Relaxed surfaces of Hf2CuAs (P21/m)

Miller indices refer to the conventional cell with roughly a = 5.3 Å, b = 3.7 Å, c = 7.6 Å, beta = 110.5°. A slab's termination, or an adsorbate's site, needn't be the most stable one. Unless it was free, the lattice is the bulk crystal's, which may come from another functional.

A (10-1) slab (4 As, 4 Cu and 8 Hf atoms), relaxed in RPBE:
16
Lattice="3.7308 0 0 0 7.6972 0 0 0 23.4882" pbc="T T F"
As 2.798 2.909 7.454
Cu 2.798 6.753 7.501
Hf 0.933 4.725 8.211
Hf 0.933 1.084 8.252
Hf 2.798 6.751 10.091
Hf 2.798 2.886 10.285
Cu 0.933 0.925 10.949
As 0.933 4.835 10.969
As 2.798 0.986 12.519
Cu 2.798 4.896 12.539
Hf 0.933 2.935 13.203
Hf 0.933 6.767 13.397
Hf 2.798 4.737 15.237
Hf 2.798 1.095 15.277
As 0.933 2.912 16.034
Cu 0.933 6.765 15.987

A (10-1) slab with CO added as an adsorbate (8 As, 1 C, 8 Cu, 16 Hf and 1 O atoms), relaxed in RPBE with the first 20 atoms held:
34
Lattice="7.4617 0 0 0 7.6972 0 0 0 23.4882" pbc="T T F"
As 2.798 2.909 6.204
As 6.529 2.909 6.204
Cu 2.798 6.753 6.251
Cu 6.529 6.753 6.251
Hf 0.933 1.084 7.002
Hf 4.664 1.084 7.002
Hf 0.933 4.725 6.961
Hf 4.664 4.725 6.961
Hf 2.798 6.751 8.841
Hf 6.529 6.751 8.841
Hf 2.798 2.886 9.035
Hf 6.529 2.886 9.035
Cu 0.933 0.925 9.699
Cu 4.664 0.925 9.699
As 0.933 4.835 9.719
As 4.664 4.835 9.719
As 2.798 0.986 11.269
As 6.529 0.986 11.269
Cu 2.798 4.896 11.289
Cu 6.529 4.896 11.289
Hf 0.904 2.938 11.9
Hf 4.693 2.937 11.9
Hf 0.921 6.764 12.044
Hf 4.675 6.764 12.044
Hf 6.53 1.067 13.966
Hf 6.53 4.69 13.959
Hf 2.798 1.056 14.104
Hf 2.798 4.747 14.082
As 0.925 2.876 14.727
As 4.672 2.875 14.727
Cu 0.804 6.67 14.667
Cu 4.794 6.67 14.667
C 2.798 6.541 15.277
O 2.8 7.654 15.97
